Relaxed crystal structures

Sr6Sn2N (Fm-3m), relaxed in r2SCAN:
{"group": "Fm-3m", "cell": {"a": 10.565}, "sites": [["Sr", "24e", 0.2391, 0, 0], ["Sn", "8c", 0.25, 0.25, 0.25], ["N", "4a", 0, 0, 0]]}

K2SnH6 (Fm-3m), relaxed in r2SCAN:
{"group": "Fm-3m", "cell": {"a": 8.211}, "sites": [["H", "24e", 0.2276, 0, 0], ["K", "8c", 0.25, 0.25, 0.25], ["Sn", "4a", 0, 0, 0]]}

Cs2SnH6 (Fm-3m), relaxed in r2SCAN:
{"group": "Fm-3m", "cell": {"a": 8.943}, "sites": [["H", "24e", 0.2091, 0, 0], ["Cs", "8c", 0.25, 0.25, 0.25], ["Sn", "4a", 0, 0, 0]]}

Tl2SnBr6 (Fm-3m), relaxed in r2SCAN:
{"group": "Fm-3m", "cell": {"a": 10.553}, "sites": [["Br", "24e", 0.2477, 0, 0], ["Tl", "8c", 0.25, 0.25, 0.25], ["Sn", "4a", 0, 0, 0]]}

Pt6Sn2B (Fm-3m), relaxed in r2SCAN:
{"group": "Fm-3m", "cell": {"a": 8.284}, "sites": [["Pt", "24e", 0.2548, 0, 0], ["Sn", "8c", 0.25, 0.25, 0.25], ["B", "4a", 0, 0, 0]]}

Tl2SnI6 (Fm-3m), relaxed in r2SCAN:
{"group": "Fm-3m", "cell": {"a": 11.436}, "sites": [["I", "24e", 0.2504, 0, 0], ["Tl", "8c", 0.25, 0.25, 0.25], ["Sn", "4a", 0, 0, 0]]}
